Relaxed structures: Pm-3m ScPt3(110) on I41md NbP(001)

3 cells of ScPt3(110) on 6 of NbP(001), with [1-11] along [010]; the film is strained by +2.8% and −3.1% in the plane and +0.5% along its normal. The learned potential PET-MAD placed the film on the substrate, for up to three pairs of terminations. DFT then relaxed up to 6 Å on each side of the interface, with the rest of the substrate held and the rest of the film rigid, and the same atoms of each slab alone.

The interface (30 Nb, 30 P, 45 Pt and 15 Sc atoms), relaxed in r2SCAN+rVV10:
120
Lattice="6.6686 0 0 0 10.0029 0 0 0 40.32" pbc="T T F"
P 1.668 1.659 6.758
P 5.002 1.659 6.758
P 1.668 4.993 6.758
P 5.002 4.993 6.758
P 1.668 8.327 6.758
P 5.002 8.327 6.758
Nb 0.003 3.326 7.641
Nb 3.338 3.326 7.641
Nb 0.003 6.66 7.641
Nb 3.338 6.66 7.641
Nb 0.003 9.994 7.641
Nb 3.338 9.994 7.641
P 0.002 1.66 9.577
P 3.336 1.66 9.577
P 0.002 4.994 9.577
P 3.336 4.994 9.577
P 0.002 8.328 9.577
P 3.336 8.328 9.577
Nb 1.668 3.328 10.543
Nb 5.003 3.328 10.543
Nb 1.668 6.662 10.543
Nb 5.003 6.662 10.543
Nb 1.668 9.997 10.543
Nb 5.003 9.997 10.543
P 0 0 12.433
P 3.334 0 12.433
P 0 3.334 12.433
P 3.334 3.334 12.433
P 0 6.669 12.433
P 3.334 6.669 12.433
Nb 1.667 1.667 13.376
Nb 5.002 1.667 13.376
Nb 1.667 5.002 13.376
Nb 5.002 5.002 13.376
Nb 1.667 8.336 13.376
Nb 5.002 8.336 13.376
P 1.66 0 15.281
P 4.999 -0.001 15.278
P 1.653 3.332 15.285
P 4.997 3.331 15.278
P 1.668 6.662 15.278
P 5.004 6.663 15.28
Nb 3.325 1.668 16.224
Nb 6.648 1.655 16.247
Nb 0 4.999 16.236
Nb 3.33 4.995 16.216
Nb 0.003 8.336 16.217
Nb 3.336 8.33 16.226
P 1.645 1.652 18.146
P 5.04 4.977 18.144
P 1.737 8.337 18.147
P 4.975 8.359 18.134
P 4.944 1.645 18.168
P 1.626 5.028 18.173
Nb 3.279 3.375 18.958
Nb 0.012 6.749 18.991
Nb 0.007 9.969 19.046
Nb 3.394 6.607 19.095
Nb 6.64 3.277 19.19
Nb 3.303 10.001 19.221
Pt 1.357 4.801 20.908
Pt 5.854 1.377 21.092
Pt 5.646 6.354 21.197
Pt 3.516 8.088 21.181
Pt 1.378 9.652 21.196
Pt 3.723 2.921 21.27
Sc 1.375 2.201 22.444
Pt 3.615 0.516 22.498
Pt 5.868 3.905 22.451
Sc 3.537 5.469 22.503
Pt 1.338 7.158 22.499
Sc 5.791 8.816 22.483
Pt 5.81 1.361 23.9
Pt 1.363 4.695 23.876
Pt 5.793 6.347 23.946
Pt 3.575 8.027 23.933
Pt 1.358 9.698 23.938
Pt 3.601 3.042 23.976
Sc 3.587 0.526 25.327
Pt 1.356 2.203 25.307
Sc 5.817 3.864 25.319
Pt 3.572 5.533 25.322
Sc 1.351 7.194 25.312
Pt 5.801 8.867 25.316
Pt 5.807 1.359 26.727
Pt 3.584 3.026 26.727
Pt 1.361 4.693 26.727
Pt 5.807 6.36 26.727
Pt 3.584 8.027 26.727
Pt 1.361 9.694 26.727
Pt 3.584 0.525 28.139
Sc 1.361 2.192 28.139
Pt 5.807 3.859 28.139
Sc 3.584 5.527 28.139
Pt 1.361 7.194 28.139
Sc 5.807 8.861 28.139
Pt 5.814 1.362 29.53
Pt 3.576 3.024 29.529
Pt 1.368 4.697 29.53
Pt 5.798 6.358 29.529
Pt 3.591 8.031 29.53
Pt 1.353 9.692 29.529
Sc 3.583 0.525 30.911
Sc 5.806 3.86 30.911
Sc 1.36 7.194 30.911
Pt 1.361 2.196 30.971
Pt 3.583 5.53 30.971
Pt 5.806 8.864 30.971
Pt 5.828 1.364 32.435
Pt 3.562 3.026 32.435
Pt 1.382 4.699 32.435
Pt 5.785 6.36 32.435
Pt 3.605 8.033 32.435
Pt 1.339 9.694 32.435
Pt 3.586 0.529 33.563
Pt 5.809 3.863 33.563
Pt 1.363 7.197 33.563
Sc 1.36 2.195 33.66
Sc 3.583 5.529 33.66
Sc 5.806 8.864 33.66

The strained slab of Pm-3m ScPt3(110) alone (45 Pt and 15 Sc atoms), relaxed in r2SCAN+rVV10:
60
Lattice="6.6686 0 0 0 10.0029 0 0 0 25.6" pbc="T T F"
Pt 5.809 1.302 6.591
Pt 3.538 2.991 6.591
Pt 1.363 4.637 6.591
Pt 5.761 6.325 6.591
Pt 3.586 7.971 6.591
Pt 1.316 9.659 6.591
Sc 1.339 2.147 7.832
Sc 3.561 5.481 7.833
Sc 5.784 8.816 7.833
Pt 3.561 0.48 7.906
Pt 5.784 3.814 7.906
Pt 1.339 7.149 7.906
Pt 5.777 1.311 9.307
Pt 3.569 2.983 9.307
Pt 1.331 4.645 9.307
Pt 5.792 6.317 9.307
Pt 3.554 7.979 9.307
Pt 1.347 9.652 9.307
Sc 3.562 0.479 10.692
Pt 1.339 2.147 10.684
Sc 5.784 3.813 10.692
Pt 3.562 5.481 10.684
Sc 1.339 7.148 10.692
Pt 5.784 8.815 10.684
Pt 5.784 1.313 12.074
Pt 3.561 2.98 12.074
Pt 1.339 4.647 12.074
Pt 5.784 6.314 12.074
Pt 3.561 7.981 12.074
Pt 1.339 9.649 12.074
Pt 3.561 0.479 13.486
Sc 1.339 2.146 13.486
Pt 5.784 3.813 13.486
Sc 3.561 5.481 13.486
Pt 1.339 7.148 13.486
Sc 5.784 8.815 13.486
Pt 5.792 1.316 14.878
Pt 3.553 2.978 14.876
Pt 1.346 4.651 14.878
Pt 5.776 6.312 14.876
Pt 3.569 7.985 14.878
Pt 1.33 9.646 14.876
Sc 3.561 0.479 16.258
Pt 1.338 2.15 16.318
Sc 5.784 3.814 16.258
Pt 3.561 5.484 16.318
Sc 1.338 7.148 16.258
Pt 5.784 8.818 16.318
Pt 5.805 1.318 17.783
Pt 3.54 2.98 17.783
Pt 1.36 4.653 17.783
Pt 5.763 6.314 17.783
Pt 3.583 7.987 17.783
Pt 1.317 9.649 17.783
Pt 3.564 0.483 18.91
Pt 5.787 3.817 18.91
Pt 1.341 7.151 18.91
Sc 1.338 2.149 19.007
Sc 3.561 5.483 19.007
Sc 5.784 8.818 19.007

The interface (30 Nb, 30 P, 45 Pt and 15 Sc atoms), relaxed in r2SCAN+rVV10:
120
Lattice="6.6686 0 0 0 10.0029 0 0 0 40.32" pbc="T T F"
P 1.668 1.659 6.725
P 5.002 1.659 6.725
P 1.668 4.993 6.725
P 5.002 4.993 6.725
P 1.668 8.327 6.725
P 5.002 8.327 6.725
Nb 0.003 3.326 7.608
Nb 3.338 3.326 7.608
Nb 0.003 6.66 7.608
Nb 3.338 6.66 7.608
Nb 0.003 9.994 7.608
Nb 3.338 9.994 7.608
P 0.002 1.66 9.545
P 3.336 1.66 9.545
P 0.002 4.994 9.545
P 3.336 4.994 9.545
P 0.002 8.328 9.545
P 3.336 8.328 9.545
Nb 1.668 3.328 10.511
Nb 5.003 3.328 10.511
Nb 1.668 6.662 10.511
Nb 5.003 6.662 10.511
Nb 1.668 9.997 10.511
Nb 5.003 9.997 10.511
P 0 0 12.401
P 3.334 0 12.401
P 0 3.334 12.401
P 3.334 3.334 12.401
P 0 6.669 12.401
P 3.334 6.669 12.401
Nb 1.667 1.667 13.344
Nb 5.002 1.667 13.344
Nb 1.667 5.002 13.344
Nb 5.002 5.002 13.344
Nb 1.667 8.336 13.344
Nb 5.002 8.336 13.344
P 5.008 3.316 15.249
P 1.665 6.674 15.236
P 4.997 6.674 15.242
P 1.669 3.321 15.25
P 1.67 10.002 15.254
P 4.989 10.001 15.255
Nb 0.021 1.65 16.22
Nb 3.328 1.663 16.231
Nb 3.341 5.005 16.18
Nb 6.664 4.993 16.172
Nb 3.33 8.314 16.214
Nb 6.65 8.338 16.205
P 4.947 1.636 18.104
P 1.646 5.016 18.078
P 5.035 5.038 18.087
P 1.599 8.275 18.079
P 1.783 1.68 18.223
P 5.045 8.344 18.192
Nb 3.319 6.684 18.844
Nb 0.063 0.067 18.859
Nb 6.667 3.321 18.896
Nb 3.391 3.476 19.011
Nb 0.019 6.627 19.183
Nb 3.229 9.837 19.224
Pt 4.761 1.559 20.531
Pt 1.873 7.676 20.898
Sc 1.867 2.183 21.24
Pt 6.291 4.074 21.218
Sc 4.04 5.695 21.304
Sc 6.054 9.085 21.355
Pt 6.323 6.599 22.375
Pt 4.048 3.235 22.511
Pt 1.812 4.851 22.503
Pt 3.993 8.193 22.533
Pt 1.835 9.875 22.455
Pt 6.304 1.566 22.622
Sc 4.059 0.696 23.9
Sc 1.825 7.346 23.904
Pt 1.877 2.365 23.96
Sc 6.311 4.061 24.025
Pt 4.088 5.707 23.956
Pt 6.285 9.035 23.979
Pt 6.301 6.559 25.343
Pt 1.861 9.876 25.336
Pt 6.299 1.521 25.374
Pt 4.077 3.2 25.355
Pt 1.868 4.877 25.361
Pt 4.063 8.195 25.358
Pt 4.075 0.705 26.747
Sc 1.853 2.372 26.747
Pt 6.298 4.04 26.747
Sc 4.075 5.707 26.747
Pt 1.853 7.374 26.747
Sc 6.298 9.041 26.747
Pt 6.298 1.539 28.159
Pt 4.075 3.206 28.159
Pt 1.853 4.873 28.159
Pt 6.298 6.54 28.159
Pt 4.075 8.207 28.159
Pt 1.853 9.874 28.159
Sc 4.076 0.705 29.543
Pt 1.853 2.374 29.547
Sc 6.299 4.039 29.543
Pt 4.076 5.709 29.547
Sc 1.853 7.373 29.543
Pt 6.298 9.043 29.547
Pt 6.295 1.536 30.917
Pt 4.082 3.21 30.916
Pt 1.849 4.87 30.917
Pt 6.305 6.545 30.916
Pt 4.072 8.204 30.917
Pt 1.859 9.879 30.916
Pt 4.077 0.711 32.327
Pt 6.3 4.046 32.327
Pt 1.854 7.38 32.327
Sc 1.852 2.376 32.396
Sc 4.075 5.711 32.396
Sc 6.298 9.045 32.396
Pt 6.32 1.531 33.641
Pt 4.059 3.219 33.639
Pt 1.874 4.865 33.641
Pt 6.281 6.553 33.639
Pt 4.097 8.199 33.641
Pt 1.836 9.888 33.639

The strained slab of Pm-3m ScPt3(110) alone (45 Pt and 15 Sc atoms), relaxed in r2SCAN+rVV10:
60
Lattice="6.6686 0 0 0 10.0029 0 0 0 25.6" pbc="T T F"
Sc 1.85 2.154 6.595
Sc 4.073 5.488 6.595
Sc 6.295 8.824 6.595
Pt 4.073 0.487 6.693
Pt 6.296 3.821 6.693
Pt 1.85 7.156 6.693
Pt 6.32 1.327 7.814
Pt 4.048 2.981 7.813
Pt 1.875 4.662 7.814
Pt 6.271 6.315 7.814
Pt 4.098 7.996 7.813
Pt 1.825 9.649 7.813
Sc 4.073 0.485 9.337
Pt 1.85 2.153 9.292
Sc 6.296 3.821 9.336
Pt 4.073 5.488 9.293
Sc 1.85 7.155 9.337
Pt 6.296 8.822 9.292
Pt 6.303 1.317 10.719
Pt 4.066 2.989 10.719
Pt 1.857 4.651 10.719
Pt 6.289 6.323 10.719
Pt 4.08 7.985 10.719
Pt 1.843 9.658 10.719
Pt 4.074 0.485 12.114
Sc 1.851 2.152 12.114
Pt 6.296 3.819 12.114
Sc 4.074 5.487 12.114
Pt 1.851 7.154 12.114
Sc 6.296 8.821 12.114
Pt 6.296 1.319 13.526
Pt 4.074 2.986 13.526
Pt 1.851 4.653 13.526
Pt 6.296 6.32 13.526
Pt 4.074 7.987 13.526
Pt 1.851 9.655 13.526
Sc 4.074 0.485 14.909
Pt 1.851 2.154 14.913
Sc 6.297 3.819 14.909
Pt 4.074 5.489 14.913
Sc 1.851 7.153 14.909
Pt 6.296 8.823 14.913
Pt 6.293 1.315 16.283
Pt 4.08 2.99 16.282
Pt 1.847 4.65 16.283
Pt 6.303 6.325 16.282
Pt 4.07 7.984 16.283
Pt 1.857 9.659 16.282
Pt 4.075 0.491 17.693
Pt 6.298 3.826 17.693
Pt 1.852 7.16 17.693
Sc 1.85 2.156 17.762
Sc 4.073 5.491 17.762
Sc 6.296 8.825 17.762
Pt 6.318 1.311 19.007
Pt 4.057 2.999 19.005
Pt 1.872 4.645 19.007
Pt 6.279 6.333 19.005
Pt 4.095 7.979 19.007
Pt 1.834 9.668 19.005
